Relaxed structures from a DFT study of N on O's site in amorphous Ga-Zn oxide (Ga:Zn = 1:5)

They can include metastable forms and reference structures, such as a clean host or a free molecule. Learned potentials proposed many of the starting structures, and made any amorphous part.

A periodic cell (Ga12NO77Zn60, charge +1), relaxed in r2SCAN:
150
Lattice="12.4148 0 0 0 12.4148 0 0 0 12.4148" pbc="T T T"
Zn 11.077 8.349 0.204
Ga 0.429 11.452 0.212
Zn 9.323 6.027 0.709
Zn 10.728 1.442 0.919
O 1.652 4.975 0.964
O 9.34 7.917 1.01
O 11.024 5.02 1.295
O 0.126 7.93 1.335
O 6.04 8.297 1.329
Zn 7.572 9.601 1.316
Zn 5.434 0.438 1.405
O 3.548 0.633 1.486
N 4.767 5.239 1.501
Zn 6.925 3.322 1.563
O 7.851 5.128 1.612
Zn 0.259 6.118 1.648
Zn 6.409 6.46 1.596
O 9.721 12.216 1.587
O 6.353 11.179 1.927
O 0.677 11.237 2.059
Ga 2.982 5.074 2.22
O 6.798 1.605 2.298
O 5.575 4.485 2.536
Zn 0.435 9.349 2.542
Zn 2.734 11.717 2.564
Zn 7.876 12.281 2.596
O 11.466 2.098 2.65
Ga 11.225 3.95 2.818
Zn 5.271 9.811 2.815
Zn 9.466 8.241 2.906
Zn 0.258 0.569 3.056
O 8.536 10.088 3.093
O 2.61 6.547 3.229
Zn 10.292 11.104 3.228
O 3.249 3.642 3.348
O 3.482 10.154 3.301
O 10.982 9.29 3.525
O 0.207 4.904 3.55
Zn 8.294 4.853 3.555
O 1.961 0.569 3.937
O 8.545 6.795 3.893
O 9.841 3.779 4.017
Ga 2.926 2.051 4.24
O 8.447 0.688 4.323
Zn 10.222 1.556 4.294
Ga 4.976 3.877 4.289
Zn 0.871 6.675 4.274
O 0.954 8.65 4.336
Zn 6.954 1.929 4.382
O 11.372 12.252 4.357
O 6.152 9.095 4.456
O 4.795 1.99 4.692
O 6.901 3.922 4.696
Zn 6.963 7.425 4.731
Zn 2.584 9.559 4.847
Zn 3.491 6.493 4.889
Zn 7.896 10.004 4.909
Zn 0.764 4.111 5.228
Ga 11.7 8.854 5.168
O 11.458 7.056 5.465
O 2.127 2.869 5.709
O 4.38 4.951 5.695
Zn 9.545 6.854 5.686
Zn 0.183 11.731 5.794
O 3.582 8.169 5.919
O 1.724 5.883 5.962
Zn 10.258 3.889 6.081
Zn 5.098 9.323 6.068
O 8.85 8.625 6.211
O 10.128 1.985 6.268
Zn 8.528 0.639 6.412
Zn 5.035 1.015 6.426
O 6.634 6.665 6.422
O 1.758 10.558 6.369
Zn 7.408 4.731 6.463
O 11.522 10.05 6.541
O 7.946 11.112 6.47
O 5.064 11.327 6.488
O 6.848 1.64 6.746
O 9.187 5.297 6.701
O 12.038 4.174 6.79
Zn 2.767 4.454 6.971
Zn 12.153 6.138 7.068
O 0.321 0.596 7.207
Zn 1.766 1.811 7.332
Zn 5.205 5.792 7.334
Zn 2.486 7.306 7.266
Zn 9.683 10.25 7.252
Zn 3.203 11.352 7.288
O 3.441 0.859 7.496
Zn 7.638 7.926 7.601
Ga 6.512 11.051 7.631
Ga 11.106 1.222 7.678
O 6.086 9.192 7.818
Zn 0.67 9.668 7.76
O 9.834 12.318 7.835
O 0.76 7.678 7.931
O 6.522 4.597 8.286
O 3.608 6.074 8.268
Zn 6.681 2.609 8.423
O 1.943 3.478 8.457
Zn 12.39 3.948 8.833
O 11.615 5.815 9.013
O 9.508 9.89 9.24
O 3.646 10.907 9.199
O 11.428 2.17 9.272
O 6.881 11.774 9.258
Zn 3.943 0.436 9.409
O 8.176 7.229 9.369
Zn 4.911 9.396 9.38
Zn 8.802 11.813 9.387
O 5.032 2.104 9.466
Zn 3.332 3.014 9.735
Zn 6.863 5.856 9.708
Ga 0.246 7.324 9.737
O 0.622 9.532 9.692
Zn 9.929 6.423 9.792
O 7.932 2.363 9.978
Zn 3.482 6.574 10.121
Zn 11.185 9.802 10.183
Zn 9.83 1.839 10.377
Zn 8.175 8.998 10.364
Zn 2.384 9.924 10.505
O 2.475 1.371 10.56
O 1.571 6.485 10.695
O 11.115 7.818 10.718
O 3.735 8.425 10.659
O 6.304 9.299 10.748
Zn 0.558 1.744 10.796
O 9.764 0.012 10.893
Zn 6.278 1.707 10.934
O 0.308 3.759 11.03
O 3.443 4.469 11.09
O 5.611 6.211 11.141
Zn 6.505 11.165 11.219
O 9.395 5.258 11.289
Zn 8.229 3.729 11.377
Ga 1.666 4.87 11.563
O 5.457 0.218 11.792
Zn 11.043 4.168 11.89
Zn 5.286 8.131 11.916
O 2.069 11.123 11.941
Zn 3.135 0.375 12.086
O 6.367 3.424 12.069
Ga 5.013 4.693 12.072
O 8.262 10.314 12.051
O 9.81 2.688 12.19
O 11.326 10.367 12.171
O 12.298 0.773 12.338
Ga 9.727 11.371 12.347

A periodic cell (Ga12NO77Zn60, charge +1), relaxed in HSE06:
150
Lattice="12.4148 0 0 0 12.4148 0 0 0 12.4148" pbc="T T T"
Zn 11.096 8.343 0.201
Ga 0.425 11.449 0.212
Zn 9.321 6.005 0.717
Zn 10.729 1.434 0.922
O 1.67 4.981 0.963
O 9.369 7.892 1.001
O 11.029 5.005 1.295
O 0.145 7.918 1.327
O 6.03 8.303 1.326
Zn 7.542 9.632 1.327
Zn 5.44 0.437 1.409
O 3.556 0.634 1.487
Zn 6.919 3.317 1.549
N 4.786 5.217 1.521
O 7.838 5.133 1.626
Zn 0.26 6.103 1.646
Zn 6.397 6.465 1.577
O 9.722 12.207 1.58
O 6.349 11.185 1.963
O 0.669 11.235 2.053
Ga 2.991 5.083 2.221
O 6.812 1.606 2.299
O 5.551 4.432 2.508
Zn 0.452 9.337 2.531
Zn 2.731 11.728 2.567
Zn 7.884 12.297 2.595
O 11.466 2.101 2.65
Ga 11.228 3.946 2.819
Zn 5.256 9.812 2.836
Zn 9.465 8.245 2.887
Zn 0.258 0.568 3.06
O 8.543 10.085 3.093
O 2.618 6.549 3.23
Zn 10.306 11.095 3.214
O 3.469 10.161 3.306
O 3.243 3.657 3.352
O 0.199 4.917 3.545
O 10.989 9.284 3.512
Zn 8.298 4.86 3.561
O 1.964 0.594 3.921
O 8.553 6.802 3.892
O 9.848 3.784 4.012
Ga 2.927 2.065 4.232
O 8.447 0.692 4.329
Zn 10.225 1.548 4.302
Ga 4.978 3.875 4.284
Zn 0.882 6.68 4.281
O 0.951 8.652 4.332
Zn 6.961 1.942 4.376
O 11.374 12.248 4.352
O 6.156 9.094 4.465
O 4.79 1.997 4.684
O 6.896 3.932 4.692
Zn 6.999 7.444 4.762
Zn 3.492 6.499 4.893
Zn 2.575 9.558 4.853
Zn 7.889 10.02 4.904
Zn 0.766 4.123 5.222
Ga 11.7 8.856 5.152
O 11.465 7.068 5.474
O 2.125 2.877 5.698
O 4.382 4.951 5.685
Zn 9.556 6.856 5.677
Zn 0.165 11.728 5.811
O 3.579 8.175 5.923
O 1.729 5.886 5.963
Zn 10.263 3.89 6.075
Zn 5.11 9.307 6.081
O 8.832 8.616 6.206
O 10.131 1.989 6.271
Zn 8.524 0.644 6.417
Zn 5.037 1.004 6.408
O 6.623 6.67 6.433
O 1.754 10.56 6.374
Zn 7.41 4.748 6.466
O 11.514 10.039 6.529
O 7.95 11.111 6.475
O 5.068 11.32 6.493
O 6.843 1.641 6.748
O 9.189 5.298 6.686
O 12.041 4.184 6.781
Zn 2.76 4.45 6.964
Zn 12.154 6.144 7.072
O 0.312 0.609 7.203
Zn 1.769 1.811 7.313
Zn 5.199 5.767 7.33
Zn 2.492 7.296 7.27
Zn 9.679 10.24 7.251
Zn 3.206 11.354 7.285
O 3.44 0.859 7.481
Zn 7.634 7.922 7.61
Ga 6.516 11.045 7.629
Ga 11.102 1.227 7.679
O 6.086 9.195 7.828
Zn 0.66 9.66 7.753
O 9.837 12.323 7.833
O 0.771 7.674 7.946
O 6.524 4.603 8.29
O 3.611 6.072 8.273
Zn 6.678 2.611 8.426
O 1.944 3.472 8.452
Zn 12.389 3.94 8.826
O 11.616 5.809 9.014
O 9.507 9.88 9.24
O 3.64 10.914 9.196
O 11.422 2.171 9.269
O 6.889 11.763 9.251
Zn 3.925 0.448 9.392
O 8.172 7.227 9.38
Zn 4.907 9.415 9.39
Zn 8.813 11.799 9.377
O 5.026 2.108 9.46
Zn 3.324 3.014 9.745
Zn 6.848 5.867 9.714
Ga 0.25 7.304 9.735
O 0.618 9.551 9.678
Zn 9.931 6.421 9.808
O 7.932 2.36 9.976
Zn 3.48 6.578 10.126
Zn 11.189 9.794 10.183
Zn 9.829 1.825 10.379
Zn 8.165 8.997 10.371
Zn 2.372 9.934 10.5
O 2.481 1.367 10.567
O 1.572 6.473 10.696
O 11.133 7.813 10.711
O 3.725 8.431 10.656
Zn 0.566 1.746 10.808
O 6.295 9.311 10.755
O 9.738 0.005 10.902
Zn 6.262 1.724 10.93
O 0.317 3.758 11.04
O 3.444 4.459 11.105
O 5.592 6.217 11.15
Zn 6.519 11.18 11.204
O 9.393 5.247 11.29
Zn 8.24 3.707 11.377
Ga 1.672 4.865 11.568
O 5.475 0.225 11.8
Zn 11.043 4.159 11.893
Zn 5.264 8.155 11.918
O 2.062 11.122 11.947
Zn 3.139 0.363 12.094
O 6.366 3.441 12.06
Ga 5.008 4.699 12.08
O 8.259 10.31 12.06
O 9.816 2.68 12.188
O 11.324 10.367 12.168
O 12.292 0.764 12.332
Ga 9.724 11.36 12.345

A periodic cell (Ga12O78Zn60), relaxed in r2SCAN:
150
Lattice="12.4148 0 0 0 12.4148 0 0 0 12.4148" pbc="T T T"
Zn 11.086 8.28 0.238
Ga 0.421 11.421 0.269
Zn 9.178 5.953 0.834
Zn 10.704 1.418 0.944
O 1.669 4.842 1.056
O 4.589 5.475 1.083
O 9.351 7.845 1.051
Zn 5.462 0.412 1.384
Zn 6.99 3.297 1.449
O 10.974 5.016 1.356
O 0.146 7.861 1.361
O 5.987 8.282 1.375
Zn 7.553 9.529 1.368
O 3.587 0.662 1.464
O 9.712 12.191 1.622
Zn 0.311 6.054 1.743
O 7.647 5.075 1.767
Zn 6.082 6.42 1.949
O 6.358 11.172 1.975
O 0.673 11.221 2.124
Ga 3.13 5.109 2.162
O 6.765 1.663 2.258
Zn 2.759 11.739 2.541
Zn 0.446 9.303 2.551
O 11.455 2.09 2.664
Zn 7.872 12.214 2.654
Ga 11.216 3.936 2.86
Zn 5.291 9.767 2.867
Zn 9.461 8.2 2.952
Zn 0.303 0.604 3.118
O 8.545 10.059 3.129
O 3.762 3.695 3.19
Zn 10.321 11.066 3.233
O 2.616 6.466 3.256
O 3.493 10.174 3.3
O 10.999 9.254 3.54
O 0.19 4.902 3.591
Zn 8.313 4.877 3.648
O 2.073 0.731 3.811
O 5.484 5.983 3.76
O 8.568 6.803 3.99
Ga 3.115 2.174 4.127
O 9.839 3.753 4.062
O 8.398 0.716 4.309
Zn 10.19 1.544 4.299
Zn 6.88 1.924 4.33
Zn 0.996 6.635 4.362
O 0.973 8.608 4.354
O 11.368 12.26 4.351
Ga 5.128 4.155 4.474
O 6.176 9.037 4.501
Zn 3.85 6.646 4.713
Zn 6.746 7.188 4.665
O 4.89 2.07 4.781
O 6.978 3.898 4.788
Zn 2.582 9.581 4.837
Zn 7.917 9.858 4.966
Ga 11.716 8.81 5.184
Zn 0.697 4.089 5.273
O 2.181 2.946 5.549
O 11.442 7.046 5.559
Zn 9.516 6.864 5.753
Zn 0.134 11.692 5.809
O 4.288 4.961 5.909
O 3.582 8.173 5.895
Zn 10.201 3.85 6.116
O 1.552 5.891 6.123
Zn 5.121 9.317 6.096
O 10.062 1.943 6.29
O 8.911 8.644 6.31
O 1.759 10.573 6.344
Zn 8.507 0.6 6.407
Zn 5.034 1.017 6.441
O 6.651 6.678 6.539
O 11.537 10.039 6.529
O 7.949 11.091 6.47
O 5.059 11.322 6.499
Zn 7.428 4.775 6.578
O 11.986 4.07 6.826
O 9.219 5.295 6.792
O 6.848 1.544 6.85
Zn 2.731 4.503 6.993
O 0.308 0.672 7.092
Zn 1.795 1.836 7.146
Zn 12.143 6.092 7.107
Zn 2.445 7.329 7.224
Zn 9.711 10.238 7.3
Zn 3.197 11.358 7.28
Zn 5.173 5.852 7.436
O 3.422 0.872 7.481
Zn 7.64 7.975 7.633
Ga 6.519 11.074 7.637
Ga 11.099 1.199 7.67
Zn 0.658 9.745 7.805
O 6.078 9.213 7.861
O 9.871 12.261 7.858
O 0.814 7.773 8.159
O 6.502 4.573 8.339
O 3.559 6.171 8.329
Zn 6.673 2.592 8.436
O 1.914 3.437 8.398
Zn 12.386 3.842 8.836
O 11.604 5.715 9.033
O 3.671 10.934 9.188
O 11.418 2.097 9.299
O 9.532 9.86 9.308
O 6.91 11.743 9.284
Zn 3.948 0.429 9.396
O 8.214 7.244 9.405
Zn 4.909 9.419 9.43
Zn 8.83 11.777 9.409
O 5.025 2.077 9.477
O 0.606 10.18 9.634
Zn 3.285 2.943 9.667
Zn 6.855 5.923 9.655
Ga 0.273 7.069 9.799
Zn 9.942 6.443 9.851
O 7.951 2.356 9.976
Zn 3.453 6.724 10.141
Zn 11.259 9.818 10.181
Zn 9.832 1.799 10.429
Zn 8.175 8.996 10.418
O 2.43 1.309 10.533
Zn 2.344 10.066 10.494
O 11.243 7.818 10.712
O 3.673 8.549 10.731
Zn 0.519 1.672 10.794
O 1.617 6.379 10.812
O 6.296 9.274 10.796
Zn 6.291 1.723 10.937
O 5.462 6.286 10.93
O 9.684 12.409 10.974
O 0.286 3.711 11.074
O 3.404 4.231 11.119
Zn 6.541 11.145 11.238
Zn 8.252 3.767 11.275
O 9.398 5.292 11.363
Ga 1.706 4.736 11.65
O 5.543 0.223 11.806
Ga 4.988 4.757 11.876
O 6.373 3.525 11.996
Zn 11.042 4.163 11.97
Zn 5.228 8.145 11.983
Zn 3.085 0.419 12.101
O 8.265 10.25 12.115
O 2.097 11.117 12.072
O 9.783 2.691 12.222
O 11.324 10.315 12.241
O 12.268 0.733 12.361
Ga 9.726 11.312 12.397

A periodic cell (Ga12NO77Zn60, net moment 1 μB), relaxed in r2SCAN:
150
Lattice="12.4148 0 0 0 12.4148 0 0 0 12.4148" pbc="T T T"
Zn 11.014 8.314 0.239
Ga 0.376 11.461 0.219
Zn 9.06 6.033 0.735
Zn 10.673 1.433 0.893
O 1.56 4.788 0.945
O 9.25 7.937 1.017
Zn 5.391 0.287 1.243
N 4.572 5.308 1.209
Zn 7.545 9.475 1.238
O 10.916 5.108 1.297
O 0.097 7.926 1.311
O 3.532 0.608 1.39
O 5.948 8.249 1.378
O 9.731 12.2 1.541
Zn 6.826 3.332 1.641
O 7.593 5.169 1.67
Zn 0.406 6.153 1.729
O 6.321 11.065 1.823
O 6.809 1.452 1.939
Zn 5.986 6.399 1.995
O 0.627 11.248 2.059
Ga 2.966 5.02 2.153
Zn 0.437 9.341 2.507
Zn 2.726 11.74 2.536
Zn 7.855 12.16 2.498
O 11.351 2.144 2.633
Ga 11.172 4.012 2.816
Zn 5.279 9.728 2.82
Zn 9.371 8.255 2.926
O 2.361 6.555 2.958
Zn 0.217 0.636 3.064
O 8.514 10.131 3.073
Zn 10.292 11.096 3.196
O 3.605 3.719 3.337
O 3.481 10.172 3.271
O 0.194 4.888 3.533
Zn 8.232 4.91 3.543
O 10.951 9.271 3.489
O 1.969 0.699 3.762
O 6.704 3.677 3.777
O 5.279 6.106 3.929
O 8.463 6.83 3.941
Zn 6.655 1.701 3.981
O 9.797 3.894 4.028
Ga 3.102 2.059 4.15
O 8.329 0.726 4.222
Zn 10.106 1.559 4.231
O 0.968 8.695 4.313
O 11.324 12.279 4.334
Ga 5.09 4.26 4.436
Zn 0.859 6.677 4.352
Zn 3.548 6.849 4.468
O 6.172 9.034 4.487
O 4.824 1.599 4.594
Zn 6.675 7.181 4.795
Zn 2.559 9.685 4.842
Zn 7.876 9.932 4.906
Ga 11.702 8.879 5.121
Zn 0.899 4.159 5.202
O 11.507 7.071 5.412
O 2.201 2.835 5.579
Zn 9.525 6.984 5.564
O 2.137 5.801 5.668
O 3.553 8.245 5.835
Zn 0.11 11.723 5.806
Zn 10.357 3.921 5.951
Zn 5.079 9.383 6.049
O 10.052 2.05 6.207
O 4.775 4.23 6.222
O 8.933 8.717 6.218
Zn 8.428 0.696 6.314
Zn 5.004 1.086 6.44
O 1.738 10.609 6.382
O 7.93 11.145 6.414
O 11.547 10.041 6.525
O 5.022 11.341 6.49
O 6.849 6.574 6.625
O 12.127 4.229 6.724
O 9.674 5.511 6.8
Zn 2.959 4.351 6.905
O 6.804 1.505 6.979
O 0.269 0.689 7.098
Zn 11.808 6.143 7.144
Zn 2.534 7.138 7.114
Zn 1.778 1.815 7.213
Zn 9.699 10.339 7.228
Zn 3.196 11.383 7.313
O 3.427 0.886 7.549
Zn 5.404 5.586 7.478
Ga 11.057 1.284 7.6
Zn 8.072 5.283 7.588
Zn 7.648 8.116 7.581
Ga 6.505 11.148 7.588
Zn 0.721 9.514 7.672
O 0.783 7.516 7.835
O 6.081 9.261 7.797
O 9.813 12.365 7.769
O 3.728 6.097 8.218
O 1.941 3.481 8.354
Zn 6.692 2.643 8.491
O 6.753 4.654 8.722
Zn 0.035 3.949 8.784
O 11.607 5.772 9.112
O 11.41 2.203 9.207
O 9.581 9.958 9.229
O 3.653 10.895 9.201
O 8.297 7.314 9.278
O 6.928 11.702 9.268
Zn 4.014 0.408 9.44
Zn 4.932 9.38 9.375
Zn 8.832 11.885 9.363
O 5.034 2.12 9.497
Zn 3.289 2.946 9.629
O 0.652 9.378 9.622
Ga 0.315 7.299 9.716
Zn 9.971 6.437 9.94
Zn 3.542 6.619 10.042
O 7.937 2.277 10.059
Zn 7.126 6.028 10.178
Zn 11.234 9.749 10.173
Zn 8.209 9.064 10.296
Zn 9.857 1.881 10.351
O 2.416 1.329 10.487
Zn 2.38 9.909 10.481
Zn 0.531 1.716 10.745
O 1.638 6.461 10.68
O 3.725 8.465 10.668
O 6.33 9.2 10.748
O 11.17 7.787 10.76
O 9.792 0.057 10.891
Zn 6.237 1.687 10.985
O 0.328 3.74 10.992
O 3.411 4.348 10.993
O 5.457 6.273 11.06
O 8.816 5.473 11.25
Zn 6.488 11.096 11.169
Zn 8.188 3.662 11.422
Ga 1.713 4.837 11.533
O 5.344 0.119 11.629
Ga 4.978 4.681 11.907
O 1.979 11.11 11.887
Zn 3.047 0.356 12.02
Zn 5.234 8.12 11.969
O 8.252 10.315 12.013
O 6.3 3.404 12.095
Zn 11.272 4.089 12.125
O 11.309 10.348 12.14
O 9.87 2.794 12.152
O 12.272 0.797 12.331
Ga 9.718 11.359 12.299

A periodic cell (Ga12NO77Zn60, net moment 1 μB), relaxed in HSE06:
150
Lattice="12.4148 0 0 0 12.4148 0 0 0 12.4148" pbc="T T T"
Zn 11.032 8.31 0.237
Ga 0.373 11.459 0.222
Zn 9.061 6.027 0.725
Zn 10.668 1.427 0.896
O 1.574 4.789 0.942
O 9.272 7.922 1.013
N 4.568 5.319 1.206
Zn 7.529 9.5 1.248
Zn 5.399 0.292 1.25
O 10.926 5.096 1.295
O 0.114 7.919 1.305
O 3.54 0.605 1.393
O 5.943 8.26 1.376
O 9.73 12.191 1.535
Zn 6.814 3.34 1.646
O 7.595 5.173 1.67
Zn 0.406 6.142 1.727
O 6.323 11.075 1.85
O 6.813 1.461 1.945
Zn 5.996 6.412 1.997
O 0.622 11.244 2.054
Ga 2.966 5.022 2.157
Zn 0.453 9.33 2.503
Zn 2.725 11.753 2.545
Zn 7.861 12.173 2.502
O 11.347 2.147 2.631
Ga 11.175 4.009 2.815
Zn 5.268 9.737 2.831
Zn 9.372 8.253 2.914
O 2.36 6.549 2.963
Zn 0.218 0.636 3.063
O 8.521 10.124 3.076
Zn 10.303 11.086 3.184
O 3.614 3.725 3.333
O 3.471 10.18 3.28
O 0.189 4.892 3.53
Zn 8.239 4.912 3.536
O 10.957 9.264 3.482
O 1.968 0.726 3.747
O 6.699 3.69 3.773
O 5.279 6.116 3.926
O 8.464 6.831 3.945
Zn 6.655 1.716 3.979
O 9.805 3.904 4.023
Ga 3.109 2.068 4.147
O 8.326 0.73 4.226
Zn 10.11 1.546 4.239
O 0.963 8.691 4.314
O 11.328 12.274 4.328
Ga 5.091 4.275 4.428
Zn 0.858 6.677 4.359
Zn 3.547 6.85 4.469
O 6.172 9.037 4.495
O 4.82 1.59 4.588
Zn 6.681 7.184 4.794
Zn 2.549 9.68 4.849
Zn 7.876 9.929 4.908
Ga 11.7 8.876 5.11
Zn 0.9 4.162 5.199
O 11.505 7.078 5.416
O 2.203 2.841 5.57
Zn 9.528 6.982 5.567
O 2.134 5.801 5.669
O 3.55 8.249 5.835
Zn 0.098 11.724 5.822
Zn 10.358 3.921 5.948
Zn 5.086 9.372 6.06
O 10.055 2.052 6.207
O 4.772 4.241 6.207
O 8.929 8.712 6.22
Zn 8.423 0.696 6.318
Zn 5.008 1.066 6.428
O 1.734 10.609 6.389
O 7.933 11.14 6.42
O 11.544 10.034 6.513
O 5.026 11.332 6.502
O 6.838 6.579 6.626
O 12.127 4.231 6.717
O 9.669 5.505 6.798
Zn 2.958 4.346 6.895
O 6.801 1.51 6.973
O 0.261 0.7 7.097
Zn 11.81 6.14 7.143
Zn 2.538 7.13 7.111
Zn 1.781 1.817 7.201
Zn 9.7 10.333 7.229
Zn 3.197 11.38 7.316
O 3.424 0.881 7.538
Zn 5.4 5.573 7.481
Ga 11.053 1.289 7.602
Zn 8.056 5.287 7.563
Zn 7.645 8.113 7.584
Ga 6.511 11.135 7.589
Zn 0.71 9.507 7.667
O 0.787 7.513 7.837
O 6.081 9.259 7.805
O 9.817 12.368 7.767
O 3.73 6.102 8.22
O 1.945 3.477 8.35
Zn 6.689 2.631 8.498
O 6.757 4.651 8.714
Zn 0.033 3.944 8.777
O 11.608 5.772 9.111
O 11.4 2.208 9.203
O 9.58 9.952 9.23
O 3.646 10.898 9.204
O 8.294 7.317 9.284
O 6.935 11.693 9.261
Zn 3.992 0.419 9.424
Zn 4.928 9.395 9.387
Zn 8.843 11.873 9.356
O 5.026 2.122 9.496
Zn 3.28 2.949 9.645
O 0.648 9.373 9.614
Ga 0.315 7.294 9.711
Zn 9.97 6.444 9.94
Zn 3.538 6.619 10.044
O 7.932 2.275 10.064
Zn 7.13 6.017 10.17
Zn 11.235 9.742 10.178
Zn 8.201 9.065 10.302
Zn 9.853 1.873 10.356
O 2.425 1.327 10.499
Zn 2.372 9.905 10.482
O 1.632 6.456 10.679
O 3.72 8.463 10.666
Zn 0.544 1.717 10.765
O 11.178 7.783 10.755
O 6.322 9.217 10.755
O 9.778 0.052 10.896
Zn 6.218 1.704 10.988
O 0.34 3.736 11.001
O 3.414 4.357 11
O 5.465 6.274 11.063
O 8.818 5.462 11.241
Zn 6.498 11.112 11.161
Zn 8.189 3.652 11.425
Ga 1.715 4.839 11.535
O 5.353 0.125 11.641
Ga 4.98 4.692 11.905
O 1.969 11.108 11.887
Zn 3.064 0.332 12.024
Zn 5.231 8.124 11.963
O 8.252 10.314 12.019
O 6.294 3.417 12.102
Zn 11.273 4.076 12.123
O 11.307 10.351 12.138
O 9.872 2.789 12.152
O 12.265 0.788 12.331
Ga 9.717 11.353 12.297

A periodic cell (Ga12NO77Zn60, charge -1), relaxed in r2SCAN:
150
Lattice="12.4148 0 0 0 12.4148 0 0 0 12.4148" pbc="T T T"
Zn 11.039 8.279 0.247
Ga 0.378 11.458 0.218
Zn 9.063 6.025 0.74
Zn 10.69 1.444 0.891
O 1.664 4.754 0.935
O 9.272 7.939 1.003
Zn 5.359 0.343 1.25
N 4.809 4.906 1.331
O 10.95 5.129 1.283
O 0.14 7.922 1.302
Zn 7.539 9.502 1.256
O 3.489 0.609 1.38
O 5.937 8.264 1.386
O 9.698 12.228 1.532
Zn 6.313 3.505 1.657
O 7.615 5.187 1.667
Zn 0.617 6.182 1.728
O 6.319 11.117 1.83
O 6.693 1.583 1.936
Zn 5.947 6.376 1.945
Ga 3.136 4.933 2.118
O 0.628 11.256 2.059
Zn 0.425 9.352 2.493
Zn 7.814 12.268 2.455
O 11.371 2.164 2.619
Zn 2.721 11.755 2.557
Ga 11.191 4.045 2.793
Zn 5.288 9.745 2.82
O 2.414 6.482 2.893
Zn 9.37 8.238 2.914
Zn 0.21 0.646 3.063
O 8.504 10.108 3.06
Zn 10.242 11.108 3.201
O 3.481 10.177 3.263
O 3.527 3.729 3.515
Zn 8.225 4.868 3.488
O 10.953 9.285 3.474
O 0.207 4.888 3.553
O 1.948 0.688 3.8
O 6.688 3.719 3.906
O 8.479 6.818 3.942
Zn 6.619 1.761 3.96
O 9.818 3.89 4.013
O 5.249 6.14 3.953
O 8.314 0.764 4.184
Zn 10.088 1.606 4.198
Ga 3.091 2.038 4.234
Zn 0.86 6.649 4.341
O 0.974 8.66 4.287
O 11.298 12.291 4.319
Zn 3.516 6.866 4.44
Ga 5.063 4.316 4.492
O 6.171 9.029 4.483
O 4.802 1.494 4.599
Zn 6.69 7.165 4.772
Zn 2.553 9.683 4.828
Zn 7.874 9.917 4.896
Ga 11.707 8.871 5.1
Zn 0.916 4.133 5.196
O 11.503 7.072 5.411
Zn 9.522 6.977 5.562
O 2.166 2.794 5.658
O 2.129 5.802 5.669
O 3.538 8.251 5.825
Zn 0.099 11.732 5.781
Zn 10.369 3.927 5.935
Zn 5.086 9.355 6.053
O 10.048 2.053 6.197
O 8.928 8.711 6.227
Zn 8.422 0.696 6.278
O 4.756 4.212 6.28
O 1.723 10.603 6.361
O 7.927 11.145 6.391
Zn 5.005 1.062 6.453
O 11.54 10.04 6.499
O 5.016 11.312 6.496
O 6.841 6.569 6.622
O 12.133 4.231 6.724
O 9.677 5.506 6.802
Zn 2.938 4.341 6.926
O 6.804 1.47 6.989
O 0.255 0.657 7.115
Zn 11.812 6.143 7.137
Zn 2.533 7.14 7.108
Zn 9.693 10.336 7.224
Zn 1.758 1.791 7.287
Zn 3.189 11.356 7.303
O 3.413 0.853 7.549
Zn 5.4 5.584 7.502
Ga 11.045 1.279 7.591
Zn 8.065 5.268 7.566
Zn 7.65 8.093 7.593
Ga 6.511 11.14 7.579
Zn 0.702 9.521 7.662
O 0.78 7.524 7.831
O 6.089 9.249 7.8
O 9.801 12.36 7.757
O 3.724 6.123 8.223
O 1.94 3.478 8.389
Zn 6.723 2.626 8.494
O 6.761 4.641 8.715
Zn 0.031 3.953 8.785
O 11.61 5.777 9.106
O 11.425 2.2 9.192
O 9.572 9.958 9.227
O 3.643 10.879 9.195
O 8.292 7.309 9.298
O 6.926 11.687 9.264
Zn 4.014 0.393 9.43
Zn 4.93 9.369 9.373
Zn 8.824 11.9 9.361
O 5.035 2.091 9.455
Zn 3.322 2.956 9.643
O 0.637 9.392 9.611
Ga 0.312 7.304 9.712
Zn 9.972 6.434 9.943
O 7.974 2.24 10.032
Zn 3.548 6.601 10.061
Zn 7.156 5.968 10.203
Zn 11.22 9.757 10.185
Zn 9.874 1.871 10.336
Zn 8.197 9.066 10.296
O 2.422 1.341 10.484
Zn 2.374 9.891 10.472
Zn 0.536 1.727 10.749
O 1.623 6.475 10.696
O 3.723 8.459 10.667
O 11.173 7.793 10.756
O 6.321 9.222 10.753
O 9.841 0.033 10.87
O 3.436 4.423 10.939
Zn 6.231 1.704 10.969
O 0.336 3.746 10.989
O 5.484 6.302 11.064
O 8.861 5.437 11.243
Zn 6.476 11.112 11.175
Zn 8.207 3.614 11.492
Ga 1.729 4.835 11.524
O 5.327 0.132 11.623
O 6.328 3.42 11.942
Ga 4.987 4.717 11.927
O 1.971 11.099 11.872
Zn 3.044 0.341 12.003
Zn 5.246 8.118 11.968
O 8.242 10.331 12.019
O 9.915 2.781 12.127
Zn 11.271 4.125 12.11
O 11.307 10.343 12.159
O 12.286 0.795 12.331
Ga 9.717 11.363 12.299
